Relaxed structures from a DFT study of Zn on Al's site at the 1/2⟨110⟩ edge dislocation in Al (Fm-3m)

They can include metastable forms and reference structures, such as a clean host or a free molecule. Learned potentials proposed many of the starting structures, and made any amorphous part.

The defect in the dipole's cell (Al743Zn), relaxed in PBEsol with the first 506 atoms held:
744
Lattice="44.2214 0 0 0.0733 27.8419 2.4589 0 0 9.8355" pbc="T T T"
Al 5.705 1.381 0.748
Al 17.616 1.38 0.744
Al 8.663 1.494 0.717
Al 11.652 1.538 0.703
Al 14.649 1.497 0.713
Al 41.128 0.952 0.814
Al 44.054 1.094 0.795
Al 2.763 1.239 0.775
Al 20.571 1.227 0.774
Al 29.549 7.71 0.784
Al 32.38 7.662 0.786
Al 35.214 7.672 0.785
Al 38.047 7.735 0.78
Al 26.724 7.805 0.781
Al 40.875 7.838 0.775
Al 23.913 7.932 0.781
Al 43.688 7.966 0.775
Al 2.254 8.104 0.787
Al 21.132 8.079 0.795
Al 18.395 8.247 0.841
Al 4.997 8.258 0.827
Al 7.69 8.405 0.917
Al 15.707 8.394 0.939
Al 10.361 8.413 1.019
Al 13.035 8.398 1.031
Al 7.086 3.719 1.524
Al 16.238 3.718 1.517
Al 10.112 3.793 1.476
Al 13.195 3.79 1.47
Al 39.597 3.172 1.621
Al 42.499 3.298 1.605
Al 1.188 3.435 1.587
Al 22.164 3.411 1.589
Al 4.118 3.578 1.564
Al 19.221 3.568 1.561
Al 30.992 10.008 1.591
Al 33.796 9.988 1.591
Al 36.602 10.023 1.591
Al 28.193 10.083 1.593
Al 39.405 10.11 1.591
Al 25.406 10.202 1.598
Al 42.198 10.234 1.595
Al 0.751 10.38 1.605
Al 22.637 10.352 1.61
Al 3.505 10.539 1.625
Al 19.889 10.521 1.634
Al 41.995 17.297 1.618
Al 0.529 17.454 1.637
Al 3.306 17.599 1.646
Al 20.097 17.596 1.641
Al 6.101 17.719 1.649
Al 17.312 17.719 1.646
Al 8.904 17.8 1.65
Al 11.71 17.828 1.65
Al 14.514 17.8 1.649
Al 6.241 10.697 1.658
Al 17.155 10.689 1.668
Al 8.977 10.79 1.696
Al 11.7 10.8 1.716
Al 14.421 10.78 1.704
Al 11.655 6.036 2.095
Al 8.524 6.027 2.199
Al 14.783 6.018 2.173
Al 5.454 5.922 2.335
Al 17.883 5.912 2.322
Al 32.364 5.342 2.441
Al 29.497 5.393 2.436
Al 35.23 5.352 2.439
Al 38.097 5.42 2.431
Al 26.625 5.492 2.425
Al 40.967 5.527 2.42
Al 23.745 5.62 2.411
Al 43.842 5.652 2.407
Al 2.512 5.784 2.388
Al 20.845 5.761 2.386
Al 37.968 12.394 2.403
Al 40.745 12.508 2.413
Al 43.51 12.657 2.426
Al 2.047 12.819 2.445
Al 21.346 12.799 2.448
Al 1.468 26.739 2.443
Al 4.394 26.88 2.424
Al 19.069 26.879 2.423
Al 7.321 27.003 2.404
Al 16.133 27.007 2.401
Al 4.802 12.976 2.467
Al 18.598 12.964 2.473
Al 7.563 13.094 2.491
Al 10.326 13.146 2.512
Al 13.083 13.143 2.515
Al 15.841 13.085 2.497
Al 43.249 19.729 2.456
Al 1.818 19.867 2.466
Al 4.633 19.992 2.464
Al 18.784 19.995 2.46
Al 7.463 20.091 2.46
Al 10.297 20.148 2.455
Al 13.13 20.15 2.454
Al 15.961 20.096 2.456
Al 42.76 26.595 2.463
Al 1.297 1.166 3.244
Al 4.233 1.311 3.221
Al 19.095 1.305 3.219
Al 7.181 1.444 3.191
Al 16.135 1.446 3.186
Al 10.153 1.526 3.166
Al 13.155 1.528 3.164
Al 30.964 7.679 3.245
Al 33.797 7.66 3.245
Al 36.631 7.697 3.241
Al 28.135 7.753 3.241
Al 39.463 7.782 3.236
Al 25.316 7.866 3.239
Al 42.284 7.9 3.233
Al 0.865 8.034 3.237
Al 22.517 8.003 3.244
Al 42.077 14.936 3.246
Al 39.665 0.886 3.283
Al 42.591 1.023 3.263
Al 3.632 8.179 3.261
Al 19.757 8.16 3.271
Al 6.349 8.34 3.325
Al 17.047 8.333 3.343
Al 0.611 15.098 3.266
Al 20.027 15.244 3.281
Al 3.373 15.255 3.282
Al 6.145 15.385 3.292
Al 17.263 15.379 3.293
Al 8.927 15.467 3.3
Al 11.709 15.494 3.305
Al 14.488 15.464 3.302
Al 0.233 22.114 3.297
Al 3.112 22.243 3.283
Al 5.983 22.359 3.272
Al 8.851 22.444 3.263
Al 14.583 22.448 3.261
Al 17.453 22.364 3.269
Al 11.717 22.477 3.258
Al 9.027 8.428 3.433
Al 11.697 8.394 3.499
Al 14.37 8.41 3.452
Al 11.652 3.796 3.923
Al 2.65 3.506 4.036
Al 20.697 3.488 4.035
Al 17.735 3.647 4
Al 5.596 3.651 4.005
Al 8.59 3.769 3.958
Al 14.726 3.768 3.95
Al 32.394 9.991 4.05
Al 35.199 9.999 4.049
Al 38.005 10.061 4.05
Al 38.147 3.118 4.088
Al 41.047 3.233 4.072
Al 23.627 3.337 4.059
Al 43.952 3.366 4.055
Al 29.592 10.04 4.051
Al 26.798 10.138 4.054
Al 40.803 10.168 4.051
Al 24.019 10.274 4.062
Al 43.587 10.305 4.057
Al 21.261 10.434 4.079
Al 2.13 10.458 4.072
Al 4.874 10.62 4.099
Al 18.521 10.609 4.109
Al 15.787 10.747 4.146
Al 7.609 10.757 4.136
Al 43.371 17.377 4.088
Al 1.915 17.529 4.102
Al 4.702 17.663 4.107
Al 18.706 17.662 4.103
Al 7.502 17.765 4.108
Al 10.307 17.821 4.109
Al 13.113 17.821 4.108
Al 15.914 17.766 4.107
Al 42.873 24.327 4.119
Al 1.567 24.467 4.101
Al 4.472 24.598 4.084
Al 18.979 24.6 4.082
Al 7.372 24.71 4.068
Al 16.072 24.715 4.065
Al 10.271 24.779 4.057
Al 13.17 24.782 4.056
Al 10.341 10.801 4.169
Al 13.059 10.794 4.173
Al 10.096 6.039 4.586
Al 13.213 6.032 4.57
Al 6.968 5.985 4.738
Al 16.353 5.978 4.715
Al 19.376 5.836 4.822
Al 3.973 5.853 4.828
Al 11.724 27.094 4.846
Al 33.797 5.339 4.899
Al 28.062 5.438 4.89
Al 30.931 5.361 4.898
Al 36.663 5.38 4.894
Al 39.532 5.47 4.885
Al 25.187 5.554 4.878
Al 42.403 5.588 4.873
Al 1.063 5.718 4.858
Al 22.299 5.689 4.859
Al 39.358 12.445 4.867
Al 42.129 12.58 4.878
Al 0.669 12.738 4.894
Al 22.72 12.714 4.894
Al 3.424 12.899 4.914
Al 19.973 12.884 4.919
Al 6.181 13.042 4.938
Al 17.221 13.032 4.944
Al 0.419 19.799 4.922
Al 3.223 19.931 4.925
Al 6.047 20.046 4.921
Al 17.374 20.05 4.917
Al 8.88 20.126 4.916
Al 14.546 20.129 4.914
Al 11.713 20.156 4.913
Al 41.292 26.522 4.933
Al 44.226 26.667 4.911
Al 2.931 26.811 4.892
Al 20.538 26.804 4.893
Al 5.857 26.946 4.872
Al 17.601 26.947 4.871
Al 8.787 27.05 4.854
Al 14.664 27.054 4.852
Al 8.945 13.128 4.961
Al 14.462 13.121 4.967
Al 11.705 13.151 4.976
Al 8.663 1.494 5.635
Al 11.652 1.538 5.621
Al 14.649 1.497 5.631
Al 41.128 0.952 5.732
Al 44.054 1.094 5.713
Al 2.763 1.239 5.692
Al 20.571 1.227 5.692
Al 5.705 1.381 5.666
Al 17.616 1.38 5.662
Al 29.549 7.71 5.702
Al 32.38 7.662 5.704
Al 35.214 7.672 5.702
Al 38.047 7.735 5.698
Al 26.724 7.805 5.698
Al 40.875 7.838 5.693
Al 23.913 7.932 5.698
Al 43.688 7.966 5.693
Al 2.254 8.104 5.704
Al 21.132 8.079 5.712
Al 4.997 8.258 5.745
Al 40.7 14.858 5.694
Al 43.454 15.017 5.716
Al 1.99 15.178 5.734
Al 21.405 15.164 5.73
Al 4.758 15.325 5.746
Al 18.647 15.317 5.747
Al 1.674 22.179 5.749
Al 4.548 22.304 5.736
Al 18.89 22.308 5.734
Al 7.418 22.407 5.726
Al 16.018 22.412 5.723
Al 10.284 22.468 5.719
Al 13.15 22.47 5.718
Al 18.395 8.247 5.759
Al 7.69 8.405 5.835
Al 7.536 15.433 5.756
Al 15.876 15.428 5.757
Al 10.318 15.488 5.762
Al 13.099 15.486 5.763
Al 43.008 22.048 5.767
Al 10.361 8.413 5.937
Al 13.035 8.397 5.948
Al 15.707 8.394 5.856
Al 7.086 3.719 6.442
Al 16.238 3.718 6.435
Al 10.112 3.792 6.393
Al 13.195 3.789 6.388
Al 39.597 3.172 6.539
Al 42.499 3.298 6.522
Al 1.188 3.435 6.505
Al 22.164 3.411 6.507
Al 4.118 3.578 6.481
Al 19.221 3.568 6.479
Al 30.992 10.008 6.509
Al 33.796 9.988 6.508
Al 36.602 10.023 6.508
Al 28.193 10.083 6.511
Al 39.405 10.11 6.509
Al 25.406 10.202 6.516
Al 42.198 10.234 6.512
Al 0.751 10.38 6.522
Al 22.637 10.352 6.528
Al 3.505 10.539 6.543
Al 41.995 17.297 6.536
Al 5.922 24.658 6.534
Al 17.525 24.662 6.532
Al 8.822 24.752 6.52
Al 11.72 24.79 6.514
Al 14.621 24.756 6.518
Al 19.889 10.521 6.552
Al 6.241 10.697 6.576
Al 17.155 10.689 6.586
Al 8.977 10.79 6.614
Al 11.7 10.8 6.634
Al 14.421 10.78 6.622
Al 0.529 17.454 6.555
Al 3.306 17.599 6.564
Al 20.097 17.596 6.559
Al 6.101 17.719 6.567
Al 17.312 17.719 6.564
Al 8.904 17.8 6.567
Al 11.71 17.828 6.567
Al 14.514 17.8 6.566
Al 0.112 24.398 6.568
Al 3.02 24.534 6.551
Al 11.655 6.036 7.013
Al 8.525 6.027 7.116
Al 14.782 6.018 7.09
Al 17.883 5.912 7.24
Al 38.097 5.42 7.349
Al 26.625 5.492 7.343
Al 40.967 5.527 7.338
Al 23.745 5.62 7.328
Al 43.842 5.652 7.325
Al 2.512 5.784 7.306
Al 20.845 5.761 7.304
Al 5.454 5.922 7.253
Al 37.968 12.394 7.321
Al 40.745 12.508 7.331
Al 43.51 12.657 7.344
Al 4.394 26.88 7.342
Al 19.069 26.879 7.341
Al 7.321 27.003 7.321
Al 16.133 27.007 7.319
Al 10.255 27.081 7.307
Al 13.195 27.084 7.307
Al 32.364 5.342 7.358
Al 29.497 5.393 7.354
Al 35.23 5.352 7.356
Al 2.047 12.819 7.362
Al 21.346 12.799 7.365
Al 4.802 12.976 7.385
Al 18.598 12.964 7.391
Al 7.563 13.094 7.408
Al 10.326 13.146 7.43
Al 13.083 13.143 7.433
Al 15.841 13.085 7.415
Al 43.249 19.729 7.374
Al 1.818 19.867 7.383
Al 4.633 19.992 7.382
Al 18.784 19.995 7.377
Al 7.463 20.091 7.377
Al 10.297 20.148 7.373
Al 13.13 20.15 7.372
Al 15.961 20.096 7.374
Al 42.76 26.595 7.38
Al 1.468 26.739 7.361
Al 4.233 1.311 8.139
Al 19.095 1.305 8.136
Al 7.181 1.444 8.108
Al 16.135 1.446 8.104
Al 10.153 1.526 8.083
Al 13.154 1.528 8.081
Al 39.665 0.886 8.2
Al 42.591 1.023 8.18
Al 1.297 1.166 8.161
Al 30.964 7.68 8.162
Al 33.797 7.66 8.162
Al 36.631 7.697 8.159
Al 28.135 7.753 8.158
Al 39.463 7.782 8.153
Al 25.316 7.866 8.156
Al 42.284 7.9 8.15
Al 0.865 8.034 8.155
Al 22.518 8.003 8.161
Al 3.632 8.179 8.178
Al 19.757 8.159 8.188
Al 6.349 8.34 8.242
Al 42.077 14.936 8.164
Al 0.611 15.098 8.184
Al 20.027 15.244 8.198
Al 3.373 15.255 8.199
Al 6.145 15.385 8.21
Al 17.263 15.379 8.211
Al 8.927 15.467 8.218
Al 11.709 15.494 8.223
Al 14.488 15.464 8.22
Al 0.233 22.114 8.215
Al 3.112 22.243 8.201
Al 5.983 22.359 8.19
Al 8.851 22.444 8.18
Al 14.583 22.448 8.178
Al 17.453 22.364 8.187
Al 11.717 22.477 8.176
Al 17.047 8.334 8.26
Al 9.026 8.428 8.35
Al 11.697 8.394 8.416
Al 14.37 8.41 8.369
Al 11.652 3.796 8.841
Al 17.735 3.647 8.917
Al 5.597 3.651 8.922
Al 8.59 3.769 8.875
Al 14.726 3.768 8.867
Al 38.147 3.118 9.005
Al 41.047 3.233 8.989
Al 23.627 3.337 8.976
Al 43.952 3.366 8.972
Al 2.649 3.506 8.953
Al 20.697 3.488 8.953
Al 29.592 10.04 8.968
Al 32.394 9.991 8.967
Al 35.199 9.999 8.967
Al 26.798 10.138 8.971
Al 38.005 10.061 8.967
Al 40.803 10.168 8.969
Al 24.019 10.274 8.979
Al 43.587 10.305 8.975
Al 21.261 10.434 8.996
Al 2.13 10.458 8.99
Al 4.874 10.62 9.017
Al 18.522 10.609 9.026
Al 43.371 17.377 9.005
Al 1.915 17.529 9.019
Al 4.702 17.663 9.024
Al 18.706 17.662 9.021
Al 7.502 17.765 9.025
Al 10.307 17.821 9.026
Al 13.113 17.821 9.025
Al 15.914 17.766 9.024
Al 42.874 24.327 9.037
Al 1.567 24.467 9.018
Al 4.472 24.598 9.001
Al 18.979 24.6 8.999
Al 7.372 24.71 8.985
Al 16.072 24.715 8.983
Al 10.271 24.779 8.975
Al 13.17 24.782 8.974
Al 15.787 10.747 9.063
Al 7.609 10.757 9.053
Al 10.341 10.801 9.086
Al 13.059 10.794 9.09
Al 10.095 6.039 9.503
Al 13.213 6.032 9.488
Al 16.352 5.978 9.631
Al 19.376 5.836 9.739
Al 3.973 5.853 9.745
Al 6.968 5.985 9.654
Al 33.797 5.339 9.816
Al 28.062 5.438 9.807
Al 30.931 5.361 9.815
Al 36.663 5.38 9.811
Al 39.532 5.47 9.802
Al 25.187 5.554 9.795
Al 42.403 5.588 9.79
Al 1.063 5.718 9.775
Al 22.299 5.689 9.777
Al 39.358 12.445 9.784
Al 42.129 12.58 9.795
Al 0.669 12.738 9.811
Al 22.72 12.714 9.812
Al 3.424 12.899 9.832
Al 19.973 12.884 9.837
Al 0.419 19.799 9.839
Al 3.223 19.932 9.842
Al 6.047 20.046 9.838
Al 17.374 20.05 9.834
Al 8.88 20.126 9.833
Al 14.546 20.129 9.831
Al 11.713 20.156 9.83
Al 44.226 26.667 9.828
Al 2.931 26.811 9.81
Al 20.538 26.804 9.81
Al 5.857 26.946 9.79
Al 17.601 26.948 9.788
Al 8.787 27.05 9.771
Al 11.724 27.094 9.764
Al 14.664 27.054 9.77
Al 6.181 13.042 9.855
Al 17.221 13.032 9.861
Al 8.945 13.128 9.878
Al 14.462 13.122 9.884
Al 11.705 13.151 9.893
Al 41.292 26.522 9.85
Al 40.7 14.858 10.611
Al 43.454 15.017 10.633
Al 21.405 15.164 10.648
Al 7.418 22.407 10.643
Al 16.018 22.412 10.64
Al 10.284 22.468 10.636
Al 13.15 22.47 10.635
Al 1.99 15.178 10.651
Al 4.758 15.325 10.664
Al 18.647 15.317 10.664
Al 7.536 15.433 10.673
Al 15.876 15.428 10.674
Al 10.318 15.488 10.68
Al 13.099 15.486 10.681
Al 43.008 22.048 10.684
Al 1.674 22.179 10.666
Al 4.548 22.304 10.654
Al 18.89 22.308 10.651
Al 17.525 24.662 11.449
Al 8.822 24.751 11.437
Al 11.72 24.79 11.431
Al 14.621 24.756 11.435
Al 0.112 24.398 11.485
Al 3.02 24.534 11.468
Al 5.922 24.658 11.452
Al 10.255 27.081 12.225
Al 13.195 27.084 12.224
Al 35.267 0.737 0.849
Al 29.393 0.791 0.839
Al 38.202 0.827 0.835
Al 26.457 0.916 0.819
Al 23.517 1.069 0.797
Al 32.329 0.723 0.851
Al 31.075 17.043 1.531
Al 33.797 17.011 1.525
Al 33.799 3.025 1.643
Al 27.995 3.138 1.627
Al 30.899 3.05 1.64
Al 36.697 3.072 1.636
Al 25.086 3.265 1.61
Al 36.523 17.029 1.55
Al 28.346 17.116 1.566
Al 39.257 17.135 1.588
Al 25.61 17.273 1.6
Al 22.863 17.442 1.626
Al 32.466 19.41 2.209
Al 35.135 19.39 2.239
Al 37.803 19.422 2.341
Al 29.794 19.451 2.266
Al 32.405 12.328 2.393
Al 35.186 12.332 2.396
Al 29.627 12.378 2.399
Al 26.856 12.483 2.409
Al 24.096 12.631 2.425
Al 27.102 19.545 2.384
Al 40.5 19.578 2.422
Al 24.369 19.716 2.438
Al 22.008 26.727 2.444
Al 21.592 19.865 2.457
Al 30.882 26.297 2.526
Al 33.876 26.269 2.534
Al 36.868 26.334 2.522
Al 27.913 26.413 2.497
Al 39.82 26.451 2.488
Al 24.954 26.568 2.468
Al 22.045 1.147 3.245
Al 31.039 14.692 3.187
Al 33.795 14.665 3.183
Al 36.557 14.694 3.201
Al 28.281 14.771 3.209
Al 39.321 14.788 3.223
Al 25.528 14.911 3.234
Al 30.86 0.75 3.306
Al 33.801 0.721 3.312
Al 27.923 0.85 3.289
Al 36.736 0.775 3.302
Al 24.987 0.991 3.267
Al 22.78 15.08 3.26
Al 26.15 21.959 3.342
Al 41.552 21.98 3.325
Al 23.218 22.108 3.299
Al 20.329 22.245 3.281
Al 38.576 21.844 3.403
Al 29.208 21.836 3.457
Al 32.33 21.778 3.579
Al 35.466 21.773 3.566
Al 32.438 17.021 3.984
Al 35.158 17.012 3.994
Al 29.712 17.068 4.003
Al 37.891 17.07 4.029
Al 26.978 17.188 4.041
Al 32.349 3.029 4.102
Al 35.248 3.041 4.1
Al 29.448 3.088 4.094
Al 26.541 3.198 4.078
Al 40.625 17.215 4.063
Al 24.24 17.36 4.073
Al 21.483 17.522 4.094
Al 39.932 24.183 4.148
Al 24.827 24.307 4.125
Al 21.894 24.46 4.1
Al 30.82 24.041 4.221
Al 33.892 24.013 4.229
Al 27.797 24.148 4.158
Al 36.951 24.057 4.198
Al 31.121 19.414 4.687
Al 33.797 19.415 4.668
Al 36.466 19.384 4.746
Al 28.448 19.47 4.793
Al 39.145 19.495 4.848
Al 31.015 12.346 4.854
Al 33.795 12.322 4.853
Al 28.24 12.424 4.862
Al 36.577 12.356 4.858
Al 25.474 12.552 4.875
Al 25.742 19.635 4.875
Al 41.868 19.656 4.903
Al 22.986 19.793 4.909
Al 20.191 19.933 4.918
Al 26.431 26.489 4.941
Al 23.48 26.648 4.915
Al 32.382 26.281 4.994
Al 35.378 26.292 4.989
Al 29.393 26.353 4.973
Al 38.347 26.387 4.965
Al 32.417 14.671 5.642
Al 35.175 14.672 5.649
Al 26.455 0.917 5.737
Al 23.517 1.069 5.715
Al 29.66 14.724 5.655
Al 37.939 14.733 5.671
Al 26.903 14.834 5.68
Al 24.154 14.994 5.705
Al 21.771 22.178 5.748
Al 32.33 0.724 5.771
Al 35.269 0.739 5.768
Al 29.391 0.793 5.759
Al 38.201 0.825 5.752
Al 27.651 21.885 5.844
Al 40.077 21.911 5.813
Al 24.675 22.035 5.772
Al 37.033 21.795 5.939
Al 30.776 21.793 6.007
Al 33.889 21.778 6.057
Al 33.795 17.017 6.444
Al 27.995 3.138 6.545
Al 25.085 3.265 6.527
Al 31.077 17.036 6.451
Al 36.522 17.03 6.469
Al 28.343 17.112 6.482
Al 39.257 17.136 6.506
Al 25.609 17.272 6.517
Al 22.863 17.442 6.543
Al 20.436 24.532 6.55
Al 33.799 3.025 6.562
Al 30.899 3.05 6.558
Al 36.698 3.073 6.554
Al 29.294 24.078 6.646
Al 38.447 24.113 6.63
Al 26.306 24.226 6.599
Al 41.407 24.255 6.591
Al 23.357 24.385 6.57
Al 32.353 24.021 6.696
Al 35.428 24.023 6.676
Al 32.451 19.432 7.127
Al 29.782 19.415 7.203
Al 35.126 19.396 7.153
Al 32.405 12.328 7.312
Al 35.185 12.333 7.314
Al 29.627 12.379 7.317
Al 26.856 12.483 7.327
Al 24.095 12.63 7.342
Al 37.8 19.423 7.259
Al 27.095 19.545 7.298
Al 40.498 19.578 7.34
Al 24.366 19.715 7.355
Al 21.591 19.865 7.375
Al 30.881 26.307 7.445
Al 36.864 26.331 7.438
Al 27.911 26.414 7.417
Al 39.82 26.451 7.406
Al 24.955 26.568 7.386
Al 22.009 26.727 7.362
Al 33.882 26.275 7.457
Al 31.039 14.692 8.106
Al 33.794 14.67 8.102
Al 36.556 14.695 8.118
Al 28.282 14.773 8.127
Al 39.32 14.789 8.141
Al 30.86 0.747 8.225
Al 33.798 0.719 8.23
Al 27.924 0.85 8.207
Al 36.737 0.776 8.22
Al 24.987 0.991 8.185
Al 22.045 1.147 8.163
Al 25.527 14.909 8.151
Al 22.779 15.079 8.177
Al 41.552 21.98 8.242
Al 23.218 22.108 8.217
Al 20.329 22.245 8.199
Al 38.575 21.845 8.323
Al 26.144 21.957 8.254
Al 29.186 21.817 8.381
Al 32.345 21.791 8.531
Al 35.464 21.775 8.47
Al 32.432 17.036 8.904
Al 35.154 17.017 8.911
Al 29.713 17.068 8.926
Al 37.889 17.071 8.946
Al 32.349 3.029 9.02
Al 35.248 3.04 9.018
Al 29.448 3.088 9.012
Al 26.541 3.198 8.996
Al 26.975 17.183 8.958
Al 40.624 17.215 8.981
Al 24.237 17.357 8.991
Al 21.482 17.521 9.011
Al 24.828 24.306 9.041
Al 21.894 24.46 9.018
Al 30.807 24.033 9.126
Al 27.793 24.144 9.081
Al 36.946 24.056 9.112
Al 39.933 24.182 9.066
Al 33.9 24.015 9.161
Al 33.788 19.422 9.584
Al 31.11 19.465 9.625
Al 36.461 19.387 9.662
Al 28.431 19.453 9.71
Al 31.015 12.346 9.772
Al 33.794 12.324 9.77
Al 28.24 12.425 9.78
Al 36.577 12.356 9.776
Al 25.474 12.553 9.793
Al 39.143 19.495 9.764
Al 25.733 19.632 9.793
Al 41.868 19.656 9.82
Al 22.983 19.793 9.828
Al 20.19 19.933 9.836
Al 23.481 26.647 9.832
Al 29.393 26.349 9.893
Al 32.376 26.273 9.913
Al 35.379 26.294 9.911
Al 38.345 26.386 9.881
Al 26.432 26.489 9.859
Al 29.66 14.723 10.574
Al 32.416 14.673 10.558
Al 35.175 14.672 10.566
Al 37.939 14.733 10.588
Al 26.904 14.836 10.598
Al 24.154 14.994 10.624
Al 40.078 21.91 10.73
Al 24.674 22.035 10.691
Al 21.77 22.178 10.666
Al 27.635 21.877 10.761
Zn 30.741 21.83 10.897
Al 37.03 21.795 10.856
Al 33.921 21.771 10.988
Al 38.446 24.112 11.546
Al 26.305 24.226 11.518
Al 41.407 24.256 11.508
Al 23.358 24.385 11.488
Al 20.435 24.532 11.468
Al 32.336 23.994 11.6
Al 35.438 24.027 11.602
Al 29.301 24.066 11.559
